Relaxed structures from a DFT study of a Ge vacancy near the interface of pseudomorphic Si0.5Ge0.5 on Si(001)

They can include metastable forms and reference structures, such as a clean host or a free molecule. Learned potentials proposed many of the starting structures, and made any amorphous part.

A periodic cell (Ge59Si180, charge -1, net moment 1 μB), relaxed in HSE06:
239
Lattice="12.174 0 0 0 12.174 0 0 0 33.1968" pbc="T T T"
Ge 7.908 0.596 0.698
Si 11.59 1.817 0.683
Si 3.042 3.022 0.738
Si 6.67 4.267 0.676
Ge 10.341 5.471 0.674
Ge 1.833 6.668 0.721
Si 5.464 7.968 0.688
Ge 9.116 9.162 0.707
Ge 0.629 10.31 0.707
Si 4.269 11.572 0.731
Ge 0.024 0.019 2.122
Si 3.65 1.206 2.117
Ge 7.249 2.455 2.116
Ge 10.995 3.628 2.109
Si 2.414 4.816 2.121
Ge 6.071 6.114 2.056
Ge 9.782 7.317 2.14
Si 1.231 8.495 2.132
Si 4.895 9.761 2.099
Si 8.478 10.959 2.134
Si 1.866 0.61 3.524
Si 5.441 1.789 3.521
Ge 9.124 3.046 3.535
Si 0.629 4.256 3.53
Ge 4.232 5.478 3.51
Ge 7.89 6.735 3.539
Si 11.638 7.877 3.523
Ge 3.064 9.145 3.517
Si 6.681 10.358 3.517
Ge 10.314 11.554 3.521
Ge 4.874 3.62 4.949
Si 0.028 6.067 4.895
Si 3.652 7.305 4.921
Si 7.28 8.566 4.917
Ge 10.991 9.692 4.916
Si 2.469 10.996 4.913
Si 6.072 12.166 4.897
Ge 9.721 1.213 5.004
Ge 1.225 2.424 4.951
Ge 8.496 4.883 4.979
Si 7.832 0.614 6.325
Ge 1.846 6.655 6.328
Ge 5.473 7.904 6.327
Ge 9.119 9.095 6.343
Ge 0.645 10.409 6.34
Si 4.266 11.594 6.285
Si 11.577 1.813 6.386
Si 3.049 3.055 6.364
Si 6.694 4.214 6.375
Ge 10.399 5.488 6.356
Ge 3.658 1.218 7.747
Si 7.273 2.403 7.73
Si 10.985 3.633 7.724
Ge 4.844 9.789 7.735
Ge 8.554 11.007 7.732
Si 0.008 0.024 7.783
Si 2.465 4.835 7.752
Ge 6.09 6.039 7.787
Si 9.725 7.285 7.782
Ge 1.195 8.514 7.762
Ge 9.168 2.919 9.095
Si 1.798 0.68 9.155
Si 5.486 1.865 9.152
Ge 0.639 4.194 9.16
Si 4.232 5.437 9.169
Si 7.946 6.661 9.158
Ge 11.524 7.903 9.232
Ge 3.008 9.182 9.216
Ge 6.715 10.375 9.169
Si 10.367 11.611 9.155
Ge 8.534 4.785 10.514
Si 2.388 11.079 10.539
Ge 6.194 0.096 10.596
Si 0.997 2.327 10.625
Si 4.768 3.614 10.551
Si 0.032 6.025 10.571
Ge 3.643 7.273 10.592
Ge 7.333 8.484 10.575
Si 10.914 9.809 10.553
Ge 10.152 1.292 10.676
Si 2.901 3.043 11.91
Ge 6.651 4.171 11.949
Ge 4.239 11.658 11.941
Si 8.121 0.635 11.954
Ge 10.46 5.169 11.967
Si 1.773 6.72 11.977
Si 5.492 7.883 11.97
Si 9.174 9.105 11.968
Ge 0.486 10.694 11.953
Si 3.611 1.31 13.341
Si 2.393 4.878 13.348
Ge 9.752 7.167 13.33
Ge 1.152 8.665 13.301
Ge 4.884 9.752 13.32
Si 8.6 10.957 13.34
Si 11.973 0.497 13.374
Si 7.372 2.372 13.364
Ge 11.123 3.129 13.418
Ge 6.059 6.052 13.397
Ge 1.777 0.678 14.727
Ge 5.481 1.835 14.747
Ge 6.747 10.389 14.742
Si 10.361 11.618 14.749
Si 9.131 3.014 14.781
Si 0.63 4.223 14.755
Si 4.196 5.449 14.77
Si 7.922 6.632 14.769
Ge 11.536 7.953 14.777
Ge 3.041 9.106 14.763
Si 8.539 4.843 16.147
Si 6.071 0.006 16.178
Ge 9.675 1.198 16.216
Ge 1.264 2.491 16.247
Si 4.872 3.676 16.161
Ge 0.003 6.059 16.158
Si 3.64 7.259 16.161
Ge 7.325 8.489 16.155
Si 10.943 9.807 16.155
Ge 2.407 10.977 16.168
Si 6.703 4.267 17.517
Si 10.324 5.463 17.547
Si 5.452 7.894 17.529
Si 9.152 9.157 17.544
Si 7.845 0.592 17.598
Si 11.552 1.835 17.576
Si 3.117 3.068 17.603
Si 1.844 6.686 17.558
Si 0.57 10.354 17.558
Si 4.267 11.579 17.55
Si 12.162 0.007 18.924
Si 3.673 1.217 18.935
Si 7.28 2.45 18.918
Si 10.943 3.656 18.927
Si 2.455 4.882 18.94
Si 6.089 6.085 18.898
Si 9.746 7.313 18.894
Si 1.208 8.52 18.901
Si 4.859 9.73 18.893
Si 8.5 10.947 18.93
Si 1.826 0.611 20.273
Si 5.48 1.834 20.302
Si 9.114 3.048 20.279
Si 0.609 4.264 20.274
Si 4.277 5.488 20.29
Si 7.914 6.707 20.257
Si 11.565 7.907 20.27
Si 3.035 9.134 20.262
Si 6.677 10.331 20.278
Si 10.334 11.569 20.279
Si 9.728 1.221 21.64
Si 1.214 2.437 21.634
Si 8.515 4.881 21.63
Si 0.001 6.087 21.637
Si 3.654 7.316 21.636
Si 7.298 8.515 21.639
Si 10.951 9.737 21.629
Si 2.433 10.958 21.631
Si 6.088 12.168 21.639
Si 4.867 3.66 21.653
Si 7.91 0.604 23.002
Si 11.56 1.829 22.993
Si 3.035 3.048 23
Si 6.697 4.268 23.002
Si 10.344 5.481 22.993
Si 1.827 6.7 22.994
Si 5.476 7.915 23.003
Si 9.128 9.129 22.994
Si 0.604 10.349 22.99
Si 4.257 11.566 22.995
Si 12.169 0.002 24.353
Si 3.648 1.22 24.354
Si 7.304 2.436 24.357
Si 10.953 3.655 24.355
Si 2.43 4.874 24.359
Si 6.083 6.089 24.364
Si 9.737 7.304 24.357
Si 1.214 8.525 24.354
Si 4.869 9.743 24.358
Si 8.522 10.953 24.36
Si 1.822 0.613 25.713
Si 5.476 1.827 25.714
Si 9.13 3.042 25.718
Si 0.603 4.267 25.717
Si 4.257 5.477 25.72
Si 7.913 6.695 25.72
Si 11.563 7.916 25.718
Si 3.04 9.133 25.713
Si 6.694 10.347 25.718
Si 10.346 11.565 25.719
Si 6.085 0.001 27.074
Si 9.739 1.217 27.081
Si 1.216 2.441 27.075
Si 4.869 3.65 27.078
Si 8.52 4.866 27.08
Si 12.17 6.091 27.081
Si 3.646 7.305 27.073
Si 7.302 8.521 27.079
Si 10.954 9.741 27.081
Si 2.433 10.961 27.07
Si 7.908 0.609 28.437
Si 11.568 1.828 28.438
Si 3.042 3.046 28.437
Si 6.694 4.255 28.441
Si 10.345 5.477 28.441
Si 1.824 6.701 28.44
Si 5.473 7.907 28.431
Si 9.125 9.133 28.441
Si 0.611 10.354 28.433
Si 4.258 11.567 28.432
Si 0.012 0.005 29.799
Si 3.649 1.218 29.796
Si 7.298 2.428 29.805
Si 10.959 3.651 29.801
Si 2.438 4.874 29.798
Si 6.078 6.081 29.795
Si 9.729 7.303 29.798
Si 1.218 8.533 29.796
Si 4.867 9.736 29.784
Si 8.518 10.962 29.801
Si 11.56 7.918 31.145
Si 6.683 10.349 31.15
Si 10.357 11.573 31.148
Si 1.837 0.607 31.171
Si 5.464 1.827 31.167
Si 9.13 3.035 31.158
Si 0.619 4.254 31.157
Si 4.258 5.479 31.17
Si 7.897 6.695 31.157
Si 3.049 9.134 31.155
Si 9.768 1.22 32.52
Si 1.236 2.435 32.535
Si 4.843 3.647 32.539
Si 8.483 4.853 32.504
Si 0.004 6.091 32.487
Si 3.668 7.319 32.52
Si 7.278 8.524 32.51
Si 10.957 9.746 32.498
Si 2.475 10.958 32.529
Si 6.056 12.164 32.515

A periodic cell (Ge119Si360), relaxed in HSE06:
479
Lattice="12.174 12.174 0 -12.174 12.174 0 0 0 33.1968" pbc="T T T"
Si -0.583 1.819 0.682
Ge -1.831 5.465 0.669
Ge 1.835 6.664 0.719
Si -6.71 7.97 0.69
Si 5.464 7.969 0.68
Ge -3.06 9.16 0.702
Ge 9.114 9.169 0.704
Ge 0.63 10.306 0.699
Si -7.907 11.575 0.733
Si 4.27 11.572 0.725
Ge -4.269 12.77 0.69
Ge 7.91 12.772 0.697
Si -0.583 13.993 0.674
Si -9.132 15.196 0.739
Si 3.047 15.198 0.731
Si -5.505 16.443 0.669
Si 6.673 16.443 0.677
Ge -1.833 17.652 0.666
Ge 1.834 18.849 0.715
Ge 0.629 22.493 0.701
Ge 6.066 6.115 2.047
Ge 0.024 0.023 2.122
Ge -1.176 3.628 2.11
Si 2.414 4.814 2.123
Ge -6.098 6.117 2.057
Ge -2.391 7.311 2.127
Si 1.231 8.491 2.125
Si -7.282 9.764 2.1
Si 4.9 9.763 2.091
Si -3.7 10.96 2.123
Si 8.477 10.965 2.136
Ge 0.026 12.192 2.106
Si -8.526 13.382 2.119
Si 3.657 13.383 2.106
Ge -4.931 14.629 2.104
Ge 7.253 14.63 2.115
Ge -1.179 15.807 2.094
Si 2.417 16.994 2.107
Ge -2.391 19.499 2.131
Si 1.232 20.679 2.121
Ge -3.047 3.048 3.537
Si 0.629 4.255 3.534
Ge 4.234 5.473 3.51
Ge -4.275 6.736 3.538
Si -0.538 7.865 3.511
Ge 3.07 9.139 3.5
Ge -9.117 9.153 3.516
Si -5.494 10.361 3.514
Si 6.677 10.367 3.519
Ge -1.86 11.553 3.499
Ge 10.315 11.562 3.522
Si -10.311 12.788 3.529
Si 1.869 12.786 3.503
Si -6.733 13.967 3.52
Si 5.445 13.963 3.519
Ge -3.053 15.223 3.512
Si 0.629 16.438 3.509
Ge 4.229 17.657 3.501
Ge -4.289 18.919 3.52
Si -0.534 20.068 3.51
Si 0.024 6.064 4.897
Si 3.653 7.304 4.912
Si -4.888 8.571 4.911
Si 7.277 8.57 4.907
Ge -1.189 9.686 4.886
Si -9.708 11.003 4.919
Si 2.481 10.997 4.882
Si -6.099 12.171 4.893
Si 6.074 12.174 4.908
Ge 1.224 14.602 4.922
Ge 4.867 15.797 4.936
Ge -3.691 17.061 4.946
Si 0.033 18.255 4.866
Si 3.647 19.483 4.91
Ge -1.18 21.877 4.915
Ge 1.227 2.426 4.963
Ge -3.678 4.882 4.982
Ge -2.453 13.389 4.973
Ge 9.72 13.391 5.011
Ge -7.304 15.791 4.957
Ge 1.846 6.659 6.32
Ge -6.7 7.906 6.306
Ge 5.472 7.906 6.316
Ge -3.046 9.105 6.336
Ge 0.655 10.391 6.281
Si -7.904 11.601 6.284
Si 4.255 11.596 6.282
Si -4.33 12.796 6.31
Si 7.836 12.794 6.343
Si -0.598 13.992 6.348
Si 3.037 15.23 6.345
Ge -1.787 17.686 6.297
Ge 1.839 18.832 6.317
Ge -3.056 21.268 6.33
Si -0.599 1.818 6.398
Si 3.046 3.057 6.383
Ge -1.779 5.491 6.368
Si -5.473 16.397 6.367
Si 6.68 16.394 6.363
Ge 0.644 22.588 6.354
Si -1.193 15.838 7.648
Si -1.189 3.633 7.744
Ge 1.196 8.528 7.735
Ge -7.31 9.791 7.715
Ge 4.837 9.786 7.724
Ge -3.615 11.023 7.724
Ge 8.548 10.99 7.734
Si 0.018 12.176 7.705
Ge 3.635 13.399 7.736
Si -4.887 14.581 7.714
Si 7.238 14.589 7.731
Si 2.459 17.006 7.734
Si 0.016 0.039 7.804
Si 2.465 4.852 7.76
Si -2.459 7.296 7.782
Ge -8.494 13.391 7.762
Ge -6.081 18.222 7.777
Ge 6.067 18.218 7.769
Si -2.45 19.451 7.758
Ge 1.204 20.685 7.76
Ge -2.987 15.173 9.049
Si -4.266 6.695 9.136
Si -1.754 11.597 9.111
Si 1.766 12.804 9.119
Ge 9.112 15.182 9.087
Ge 0.601 16.381 9.112
Si -4.223 18.844 9.144
Ge 0.625 4.256 9.173
Si 4.243 5.454 9.167
Ge -0.65 7.944 9.204
Ge -9.127 9.155 9.191
Ge 3.001 9.18 9.204
Ge -5.449 10.393 9.16
Ge 6.702 10.361 9.165
Si 10.387 11.535 9.154
Si -10.338 12.805 9.173
Si 5.449 14.031 9.155
Si -6.654 14.055 9.157
Si 4.217 17.597 9.16
Ge -0.649 20.04 9.206
Ge -3.73 4.848 10.525
Si -9.701 11.026 10.544
Si 2.35 11.054 10.541
Ge -1.925 13.527 10.534
Si 0.834 14.451 10.513
Si -7.328 15.826 10.546
Si 4.661 15.751 10.544
Ge -3.612 16.995 10.521
Si 1.271 2.43 10.581
Si 0.006 6.1 10.572
Ge 3.642 7.284 10.589
Ge -4.856 8.511 10.573
Ge 7.333 8.48 10.572
Si -1.263 9.827 10.558
Ge 6.093 12.23 10.585
Ge -5.878 12.309 10.588
Ge 9.734 13.346 10.557
Si 0.034 18.18 10.569
Ge 3.653 19.427 10.589
Si -1.229 21.91 10.562
Ge -1.849 5.491 11.943
Ge -7.847 11.663 11.941
Si 2.767 15.126 11.923
Ge 6.558 16.341 11.948
Ge 0.633 22.544 11.934
Ge -0.57 1.807 11.972
Si 3.048 3.098 11.964
Si 1.77 6.746 11.978
Si -6.684 7.883 11.969
Si 5.492 7.884 11.971
Si -3.043 9.218 11.96
Ge 0.472 10.682 11.976
Ge 4.184 11.615 11.952
Si 7.939 12.747 12.013
Si -3.935 12.903 11.98
Ge -5.48 16.387 11.957
Ge -1.699 17.35 11.985
Si 1.812 18.781 11.968
Si -2.996 21.253 11.969
Ge 1.149 8.669 13.325
Ge -7.269 9.747 13.332
Ge 4.876 9.735 13.331
Si 3.576 13.439 13.347
Si -8.507 13.469 13.347
Ge 1.227 20.644 13.332
Ge -1.227 3.659 13.405
Si 2.411 4.92 13.358
Ge 6.066 6.072 13.408
Ge -2.495 7.36 13.358
Si 8.584 10.912 13.35
Si -3.563 11.034 13.354
Si -0.187 12.629 13.441
Si -4.77 14.598 13.377
Si 7.312 14.565 13.37
Si 2.385 16.974 13.359
Ge 6.037 18.232 13.407
Ge -2.416 19.334 13.35
Si -0.004 24.324 13.383
Ge -1.059 15.32 13.452
Ge -5.416 10.411 14.749
Si 10.363 11.542 14.748
Ge -10.33 12.796 14.732
Si 0.63 4.292 14.752
Si 4.21 5.465 14.787
Si -4.278 6.662 14.779
Ge -0.646 7.982 14.799
Ge 3.041 9.102 14.783
Ge 6.735 10.369 14.76
Si -1.814 11.617 14.8
Ge 1.78 12.83 14.777
Ge -6.657 14.011 14.76
Ge 5.443 14.004 14.758
Si -3.033 15.204 14.82
Si 9.082 15.234 14.766
Si 0.626 16.383 14.789
Si 4.186 17.598 14.776
Si -4.248 18.809 14.787
Ge -0.625 20.091 14.796
Ge 3.073 21.253 14.78
Ge 9.718 13.385 16.143
Ge 1.224 2.475 16.177
Si -3.661 4.866 16.157
Ge 0.01 6.091 16.181
Si 3.644 7.263 16.184
Ge -4.856 8.508 16.172
Ge 7.324 8.481 16.178
Si -1.225 9.813 16.197
Ge -9.733 10.948 16.193
Ge 2.414 10.96 16.204
Si -6.092 12.184 16.198
Si 6.069 12.176 16.177
Ge -2.496 13.382 16.247
Si 4.863 15.843 16.178
Si -7.298 15.851 16.16
Si -3.636 17.028 16.176
Ge -0.003 18.213 16.192
Si 3.649 19.411 16.177
Si -1.233 21.941 16.177
Ge 1.26 14.654 16.277
Si -1.854 5.466 17.547
Si -6.721 7.892 17.547
Si -5.477 16.438 17.532
Si 6.693 16.446 17.53
Si -0.621 1.833 17.559
Si 1.847 6.702 17.58
Si 5.454 7.892 17.553
Si -3.024 9.155 17.567
Si 0.575 10.355 17.593
Si -7.89 11.567 17.572
Si 4.278 11.577 17.569
Si -4.324 12.766 17.622
Si 7.878 12.777 17.551
Si -0.622 14.008 17.608
Si -9.087 15.23 17.558
Si 3.114 15.239 17.625
Si -1.854 17.631 17.581
Si 1.847 18.854 17.573
Si -3.021 21.312 17.567
Si 0.577 22.519 17.56
Si -1.23 3.653 18.917
Si 2.45 4.868 18.926
Si -6.084 6.086 18.915
Si -2.428 7.308 18.907
Si 1.213 8.523 18.931
Si -7.31 9.724 18.915
Si 4.865 9.731 18.911
Si 8.509 10.959 18.914
Si 12.162 12.179 18.915
Si -8.514 13.396 18.921
Si 3.678 13.389 18.949
Si -4.896 14.624 18.933
Si 7.297 14.617 18.903
Si -6.086 18.254 18.914
Si -2.429 19.479 18.923
Si 1.209 20.69 18.912
Si -3.671 10.945 18.951
Si -0.009 12.182 18.952
Si -1.233 15.826 18.955
Si 2.455 17.054 18.958
Si 0.608 4.259 20.27
Si 4.269 5.477 20.288
Si -4.257 6.702 20.271
Si -0.61 7.903 20.285
Si 3.042 9.137 20.282
Si -5.493 10.326 20.296
Si 6.691 10.34 20.277
Si -1.839 11.566 20.3
Si 10.337 11.571 20.275
Si -10.352 12.785 20.27
Si 1.832 12.786 20.292
Si -6.707 14.009 20.299
Si 5.496 14.005 20.298
Si -3.064 15.218 20.298
Si 9.12 15.218 20.275
Si 0.61 16.438 20.293
Si 4.278 17.663 20.303
Si -4.264 18.874 20.276
Si -0.605 20.079 20.285
Si 3.034 21.307 20.275
Si 1.212 2.435 21.633
Si -3.654 4.873 21.634
Si 0.002 6.08 21.641
Si 3.654 7.308 21.639
Si 7.302 8.52 21.641
Si -1.222 9.733 21.644
Si -9.745 10.96 21.634
Si 2.436 10.958 21.648
Si -6.093 12.17 21.641
Si 6.094 12.169 21.643
Si 9.731 13.394 21.639
Si 1.218 14.611 21.649
Si -3.66 17.051 21.647
Si 3.654 19.489 21.648
Si -1.222 21.915 21.632
Si -4.872 8.511 21.652
Si -2.448 13.392 21.655
Si -7.311 15.831 21.658
Si 4.877 15.829 21.654
Si 0.002 18.261 21.652
Si -0.613 1.827 22.995
Si 3.032 3.046 23.003
Si -1.827 5.475 22.997
Si 1.827 6.696 22.999
Si -6.697 7.913 23.012
Si 5.477 7.914 23.002
Si -3.045 9.126 23.006
Si 9.13 9.129 22.998
Si 0.605 10.347 23.001
Si -7.92 11.567 22.999
Si 4.264 11.568 23.002
Si -4.271 12.777 23.008
Si 7.915 12.778 23.005
Si -0.613 14.002 23.004
Si 3.045 15.221 23.005
Si -5.481 16.439 23.01
Si 6.702 16.439 23.007
Si -1.829 17.653 23.004
Si 1.829 18.873 23.006
Si 0.603 22.525 22.994
Si -0.004 0.002 24.357
Si -1.219 3.652 24.359
Si 2.43 4.872 24.362
Si -6.088 6.086 24.368
Si 6.084 6.09 24.366
Si -2.434 7.299 24.362
Si 1.215 8.521 24.359
Si -7.306 9.743 24.361
Si 4.87 9.74 24.36
Si -3.656 10.953 24.365
Si 8.524 10.953 24.363
Si -0.004 12.174 24.361
Si -8.527 13.393 24.358
Si 3.653 13.393 24.361
Si -4.872 14.608 24.364
Si 7.307 14.607 24.361
Si -1.219 15.828 24.364
Si 2.436 17.046 24.364
Si -2.435 19.48 24.362
Si 1.214 20.701 24.358
Si -3.042 3.04 25.722
Si 0.604 4.266 25.72
Si 4.257 5.478 25.721
Si -4.26 6.693 25.724
Si -0.61 7.913 25.722
Si -9.133 9.134 25.717
Si 3.042 9.132 25.716
Si -5.482 10.347 25.723
Si 6.695 10.345 25.719
Si -1.83 11.565 25.723
Si 10.348 11.565 25.722
Si -10.352 12.787 25.716
Si 1.824 12.786 25.717
Si -6.7 14.001 25.718
Si 5.479 14 25.718
Si -3.044 15.215 25.723
Si 0.607 16.44 25.721
Si 4.26 17.649 25.724
Si -4.26 18.869 25.723
Si -0.61 20.091 25.722
Si 1.216 2.441 27.077
Si -3.652 4.864 27.082
Si -0.003 6.09 27.084
Si 3.647 7.305 27.075
Si -4.872 8.52 27.08
Si 7.303 8.52 27.08
Si -1.221 9.74 27.082
Si -9.741 10.962 27.073
Si 2.434 10.96 27.073
Si -6.09 12.175 27.077
Si 6.086 12.173 27.075
Si -2.435 13.391 27.085
Si 9.74 13.39 27.083
Si 1.218 14.613 27.078
Si -7.305 15.825 27.079
Si 4.872 15.823 27.081
Si -3.653 17.04 27.082
Si -0.001 18.265 27.082
Si 3.648 19.479 27.075
Si -1.218 21.916 27.083
Si -0.605 1.828 28.439
Si 3.043 3.047 28.436
Si -1.828 5.476 28.443
Si 1.824 6.7 28.44
Si -6.7 7.906 28.432
Si 5.474 7.907 28.431
Si -3.049 9.132 28.443
Si 9.126 9.133 28.441
Si 0.611 10.353 28.433
Si -7.917 11.568 28.434
Si 4.259 11.566 28.433
Si -4.267 12.783 28.439
Si 7.909 12.781 28.437
Si -0.605 14.002 28.439
Si 3.045 15.22 28.439
Si -5.479 16.429 28.441
Si 6.696 16.428 28.443
Si -1.826 17.651 28.441
Si 1.826 18.876 28.442
Si 0.612 22.529 28.435
Si -1.214 3.65 29.802
Si 2.438 4.874 29.797
Si 6.079 6.082 29.795
Si -2.445 7.301 29.799
Si 1.217 8.532 29.794
Si -7.307 9.735 29.783
Si 4.868 9.735 29.783
Si -3.657 10.961 29.801
Si 8.52 10.962 29.8
Si -12.16 12.18 29.799
Si 0.013 12.178 29.798
Si -8.525 13.394 29.794
Si 3.651 13.391 29.796
Si -4.876 14.603 29.805
Si 7.3 14.6 29.804
Si -1.214 15.825 29.8
Si 2.44 17.049 29.798
Si 6.08 18.255 29.795
Si -2.443 19.477 29.796
Si 1.219 20.708 29.797
Si -0.613 7.916 31.144
Si -5.492 10.349 31.149
Si 6.684 10.35 31.148
Si -1.818 11.573 31.146
Si 10.357 11.575 31.147
Si -0.613 20.096 31.143
Si 0.62 4.253 31.156
Si 4.259 5.479 31.168
Si -4.277 6.693 31.157
Si -9.123 9.137 31.155
Si 3.049 9.134 31.152
Si -10.335 12.783 31.17
Si 1.838 12.78 31.169
Si -6.711 14.003 31.165
Si 5.467 14.002 31.166
Si -3.043 15.211 31.155
Si 9.131 15.208 31.156
Si 0.621 16.43 31.155
Si 4.261 17.654 31.169
Si -4.275 18.87 31.153
Si 1.237 2.436 32.534
Si -3.69 4.851 32.501
Si 0.006 6.088 32.484
Si 3.667 7.319 32.516
Si -4.898 8.523 32.508
Si 7.28 8.524 32.506
Si -1.219 9.744 32.493
Si -9.698 10.962 32.527
Si 2.476 10.957 32.525
Si -6.122 12.164 32.511
Si 6.058 12.164 32.512
Si -2.407 13.394 32.515
Si 9.77 13.395 32.52
Si 1.239 14.61 32.529
Si -7.333 15.821 32.537
Si 4.849 15.823 32.536
Si -3.691 17.03 32.499
Si 0.006 18.268 32.482
Si 3.671 19.495 32.518
Si -1.218 21.924 32.495
